Relaxed structures: Sr2MgAl3

In Sr2MgAl3, every Al atom was replaced by Cd, Sn, Hg or Pb. Each began in the structure of Sr2MgAl3, and the atoms and the lattice relaxed within its symmetry.

Sr2MgAl3 (Cm), relaxed in vdW-DF3-opt1 (Quantum ESPRESSO):
{"group": "Cm", "cell": {"a": 11.391, "b": 4.824, "c": 7.905, "beta": 133.57}, "sites": [["Al", "2a", 0.1154, 0.5, 0.4142], ["Al", "2a", 0.2834, 0, 0.6042], ["Al", "2a", 0.303, 0, 0.9912], ["Mg", "2a", 0.1196, 0.5, 0.7965], ["Sr", "2a", 0.0062, 0, 0.0021], ["Sr", "2a", 0.4053, 0.5, 0.3997]]}

Sr2MgAl3 (Cm), relaxed in r2SCAN+SOC (our DFT code):
{"group": "Cm", "cell": {"a": 11.506, "b": 4.83, "c": 8.008, "beta": 133.55}, "sites": [["Al", "2a", 0.1137, 0.5, 0.4136], ["Al", "2a", 0.2813, 0, 0.607], ["Al", "2a", 0.3049, 0, 0.9919], ["Mg", "2a", 0.1217, 0.5, 0.7938], ["Sr", "2a", 0.0078, 0, 0.0037], ["Sr", "2a", 0.4036, 0.5, 0.3981]]}

Sr2MgAl3 (Cm), relaxed in LDA (SIESTA):
{"group": "Cm", "cell": {"a": 11.237, "b": 4.782, "c": 7.812, "beta": 133.84}, "sites": [["Al", "2a", 0.1162, 0.5, 0.4145], ["Al", "2a", 0.2827, 0, 0.6045], ["Al", "2a", 0.3043, 0, 0.9913], ["Mg", "2a", 0.1184, 0.5, 0.7961], ["Sr", "2a", 0.0059, 0, 0.0015], ["Sr", "2a", 0.4056, 0.5, 0.4001]]}

Sr2MgCd3 (Cm), relaxed in PBEsol (our DFT code) (doubtful: two programs disagree under PBEsol):
{"group": "Cm", "cell": {"a": 11.565, "b": 5.067, "c": 8.032, "beta": 133.44}, "sites": [["Cd", "2a", 0.1192, 0.5, 0.4203], ["Cd", "2a", 0.2903, 0, 0.6032], ["Cd", "2a", 0.2925, 0, 0.9821], ["Mg", "2a", 0.1185, 0.5, 0.7965], ["Sr", "2a", 0.009, 0, 0.0076], ["Sr", "2a", 0.4034, 0.5, 0.3982]]}

Sr2MgCd3 (Cm), relaxed in HSE06 (our DFT code):
{"group": "Cm", "cell": {"a": 11.845, "b": 5.172, "c": 8.228, "beta": 133.62}, "sites": [["Cd", "2a", 0.1194, 0.5, 0.4215], ["Cd", "2a", 0.2906, 0, 0.6013], ["Cd", "2a", 0.2919, 0, 0.9818], ["Mg", "2a", 0.1193, 0.5, 0.7985], ["Sr", "2a", 0.0074, 0, 0.0054], ["Sr", "2a", 0.4044, 0.5, 0.3995]]}

Sr2MgCd3 (Cm), relaxed in LDA (SIESTA):
{"group": "Cm", "cell": {"a": 11.324, "b": 4.964, "c": 7.851, "beta": 133.28}, "sites": [["Cd", "2a", 0.1194, 0.5, 0.4186], ["Cd", "2a", 0.2898, 0, 0.6046], ["Cd", "2a", 0.2927, 0, 0.9834], ["Mg", "2a", 0.1185, 0.5, 0.7951], ["Sr", "2a", 0.0091, 0, 0.0081], ["Sr", "2a", 0.4035, 0.5, 0.3982]]}

Sr2MgSn3 (Cm), relaxed in PBEsol (our DFT code):
{"group": "Cm", "cell": {"a": 11.729, "b": 4.884, "c": 7.755, "beta": 127.32}, "sites": [["Mg", "2a", 0.121, 0.5, 0.7857], ["Sn", "2a", 0.1154, 0.5, 0.3987], ["Sn", "2a", 0.2798, 0, 0.9855], ["Sn", "2a", 0.3057, 0, 0.6256], ["Sr", "2a", 0.0113, 0, 0.0178], ["Sr", "2a", 0.3998, 0.5, 0.3947]]}

Sr2MgSn3 (Cm), relaxed in vdW-DF3-opt1 (Quantum ESPRESSO):
{"group": "Cm", "cell": {"a": 11.733, "b": 4.837, "c": 7.759, "beta": 126.92}, "sites": [["Mg", "2a", 0.1208, 0.5, 0.7836], ["Sn", "2a", 0.1159, 0.5, 0.3986], ["Sn", "2a", 0.2781, 0, 0.9853], ["Sn", "2a", 0.308, 0, 0.629], ["Sr", "2a", 0.0113, 0, 0.0185], ["Sr", "2a", 0.3989, 0.5, 0.393]]}

Sr2MgSn3 (Cm), relaxed in r2SCAN+SOC (our DFT code):
{"group": "Cm", "cell": {"a": 11.885, "b": 4.829, "c": 7.936, "beta": 126.29}, "sites": [["Mg", "2a", 0.1212, 0.5, 0.7791], ["Sn", "2a", 0.1196, 0.5, 0.4031], ["Sn", "2a", 0.275, 0, 0.9816], ["Sn", "2a", 0.3078, 0, 0.6345], ["Sr", "2a", 0.0109, 0, 0.0189], ["Sr", "2a", 0.3984, 0.5, 0.3908]]}

Sr2MgSn3 (Cm), relaxed in HSE06 (our DFT code):
{"group": "Cm", "cell": {"a": 11.886, "b": 4.86, "c": 7.911, "beta": 126.57}, "sites": [["Mg", "2a", 0.121, 0.5, 0.7808], ["Sn", "2a", 0.1191, 0.5, 0.4022], ["Sn", "2a", 0.2767, 0, 0.9822], ["Sn", "2a", 0.3059, 0, 0.6327], ["Sr", "2a", 0.0111, 0, 0.0175], ["Sr", "2a", 0.3991, 0.5, 0.3924]]}

Sr2MgSn3 (Cm), relaxed in LDA (SIESTA):
{"group": "Cm", "cell": {"a": 11.663, "b": 4.811, "c": 7.682, "beta": 127.21}, "sites": [["Mg", "2a", 0.1198, 0.5, 0.7852], ["Sn", "2a", 0.1148, 0.5, 0.3979], ["Sn", "2a", 0.2798, 0, 0.9874], ["Sn", "2a", 0.3085, 0, 0.6264], ["Sr", "2a", 0.0115, 0, 0.0178], ["Sr", "2a", 0.3986, 0.5, 0.3932]]}

Sr2MgHg3 (Cm), relaxed in LDA (SIESTA):
{"group": "Cm", "cell": {"a": 11.148, "b": 4.786, "c": 7.598, "beta": 131.61}, "sites": [["Hg", "2a", 0.1163, 0.5, 0.4123], ["Hg", "2a", 0.2849, 0, 0.9852], ["Hg", "2a", 0.2986, 0, 0.6062], ["Mg", "2a", 0.1218, 0.5, 0.7946], ["Sr", "2a", 0.0071, 0, 0.0101], ["Sr", "2a", 0.4042, 0.5, 0.3996]]}

Sr2MgPb3 (Cm), relaxed in LDA (SIESTA):
{"group": "Cm", "cell": {"a": 11.881, "b": 4.877, "c": 7.853, "beta": 126.38}, "sites": [["Mg", "2a", 0.1241, 0.5, 0.7832], ["Pb", "2a", 0.1116, 0.5, 0.3906], ["Pb", "2a", 0.2774, 0, 0.9963], ["Pb", "2a", 0.3152, 0, 0.6313], ["Sr", "2a", 0.0061, 0, 0.0122], ["Sr", "2a", 0.3985, 0.5, 0.3943]]}

Sr2MgCd3 (Cm), held on the lattice of Sr2MgAl3, relaxed in r2SCAN (our DFT code):
{"group": "Cm", "cell": {"a": 11.505, "b": 4.831, "c": 8.008, "beta": 133.56}, "sites": [["Cd", "2a", 0.1165, 0.5, 0.4195], ["Cd", "2a", 0.2928, 0, 0.9821], ["Cd", "2a", 0.2942, 0, 0.6078], ["Mg", "2a", 0.1188, 0.5, 0.7935], ["Sr", "2a", 0.0128, 0, 0.0118], ["Sr", "2a", 0.3979, 0.5, 0.3932]]}

Sr2MgCd3 (Cm), held on the lattice of Sr2MgAl3, relaxed in PBEsol (our DFT code):
{"group": "Cm", "cell": {"a": 11.367, "b": 4.812, "c": 7.903, "beta": 133.71}, "sites": [["Cd", "2a", 0.1177, 0.5, 0.42], ["Cd", "2a", 0.2926, 0, 0.9815], ["Cd", "2a", 0.2939, 0, 0.6082], ["Mg", "2a", 0.1174, 0.5, 0.7928], ["Sr", "2a", 0.0134, 0, 0.0128], ["Sr", "2a", 0.3979, 0.5, 0.3926]]}

Sr2MgCd3 (Cm), held on the lattice of Sr2MgAl3, relaxed in HSE06 (our DFT code):
{"group": "Cm", "cell": {"a": 11.504, "b": 4.83, "c": 7.995, "beta": 133.5}, "sites": [["Cd", "2a", 0.1167, 0.5, 0.4197], ["Cd", "2a", 0.293, 0, 0.9814], ["Cd", "2a", 0.2942, 0, 0.6078], ["Mg", "2a", 0.1183, 0.5, 0.794], ["Sr", "2a", 0.0135, 0, 0.0121], ["Sr", "2a", 0.3973, 0.5, 0.3928]]}

Sr2MgCd3 (Cm), held on the lattice of Sr2MgAl3, relaxed in LDA (SIESTA):
{"group": "Cm", "cell": {"a": 11.237, "b": 4.782, "c": 7.813, "beta": 133.84}, "sites": [["Cd", "2a", 0.1185, 0.5, 0.4192], ["Cd", "2a", 0.2923, 0, 0.982], ["Cd", "2a", 0.2929, 0, 0.6094], ["Mg", "2a", 0.1174, 0.5, 0.7915], ["Sr", "2a", 0.0126, 0, 0.0119], ["Sr", "2a", 0.3993, 0.5, 0.3939]]}
